Relaxed structures: In0.25Ga0.75As0.8125P0.1875/GaAs on GaAs(001)

Each layer is strained to the substrate's lattice, and an alloy is one quasirandom cell.

A superlattice of the two layers (As43Ga41In7P5), relaxed in r2SCAN:
96
Lattice="7.9917 0 0 0 7.9917 0 0 0 34.3048" pbc="T T T"
Ga 4.064 4.002 0.748
In 7.976 7.972 0.729
In 7.919 4.016 0.756
Ga 4.025 7.985 0.758
As 2.098 4.078 2.155
As 2.086 7.906 2.224
As 5.918 0.015 2.301
P 5.885 3.99 2.262
Ga 5.944 5.935 3.626
In 1.991 2.03 3.71
Ga 5.976 2.067 3.673
Ga 2.052 5.956 3.668
As 7.981 5.888 4.993
P 7.872 2.115 5.083
As 4.013 5.974 5.13
As 4.092 2.009 5.207
In 7.971 0.023 6.494
Ga 7.926 3.978 6.533
Ga 4.022 7.973 6.542
Ga 4.055 4.005 6.582
As 2.005 3.988 7.92
P 5.984 4.002 7.944
As 2.096 0.002 8.014
As 5.9 7.984 8.039
Ga 5.946 2.064 9.341
Ga 5.953 5.924 9.333
Ga 2.055 2.028 9.388
Ga 2.054 5.959 9.38
As 7.975 5.966 10.645
As 7.981 2.021 10.668
As 4.02 2.036 10.877
As 4.036 5.951 10.86
In 7.958 7.975 12.238
In 7.928 4.008 12.31
Ga 4.039 7.984 12.258
Ga 4.058 4 12.354
As 2.078 4.074 13.749
As 2.088 7.907 13.705
As 5.911 0.013 13.823
P 5.91 3.985 13.839
In 1.976 1.984 15.247
Ga 5.989 2.043 15.226
Ga 2.031 6 15.202
Ga 5.953 5.952 15.174
As 4.001 5.988 16.646
As 7.978 5.992 16.567
As 4.085 2.002 16.73
P 7.877 2.002 16.66
Ga 7.949 0.024 17.984
Ga 7.963 3.973 17.991
Ga 4.004 4.012 18.083
Ga 4.019 7.974 18.071
As 1.969 0.007 19.405
As 1.967 3.991 19.424
As 6.008 4.011 19.466
As 6.007 7.978 19.471
Ga 1.988 1.995 20.838
Ga 1.975 5.999 20.826
Ga 5.997 2 20.857
Ga 6.006 5.993 20.88
As 3.979 5.995 22.247
As 0.002 1.997 22.263
As 3.988 1.998 22.252
As 0.008 5.996 22.275
Ga 0.003 0.003 23.673
Ga 3.991 -0.001 23.666
Ga 0.004 3.994 23.671
Ga 3.99 3.998 23.664
As 1.995 0.001 25.08
As 5.995 0 25.075
As 1.996 3.996 25.079
As 5.995 3.998 25.074
Ga 1.993 1.999 26.484
Ga 6 1.999 26.485
Ga 1.993 5.994 26.487
Ga 6 5.995 26.488
As 0.005 1.999 27.91
As 3.994 1.998 27.875
As 0.003 5.995 27.914
As 3.995 5.996 27.881
Ga 0.009 0.003 29.331
Ga 3.992 0.005 29.28
Ga 0.005 3.995 29.332
Ga 3.996 3.994 29.276
As 2.03 0.002 30.732
As 5.969 0.01 30.697
As 2.032 3.996 30.72
As 5.966 3.988 30.704
Ga 2.047 2.006 32.144
Ga 5.957 1.994 32.125
Ga 2.053 5.988 32.142
Ga 5.952 6 32.087
As 7.989 2.006 33.449
As 7.972 5.986 33.408
As 4.013 1.996 33.63
As 4.035 5.996 33.612
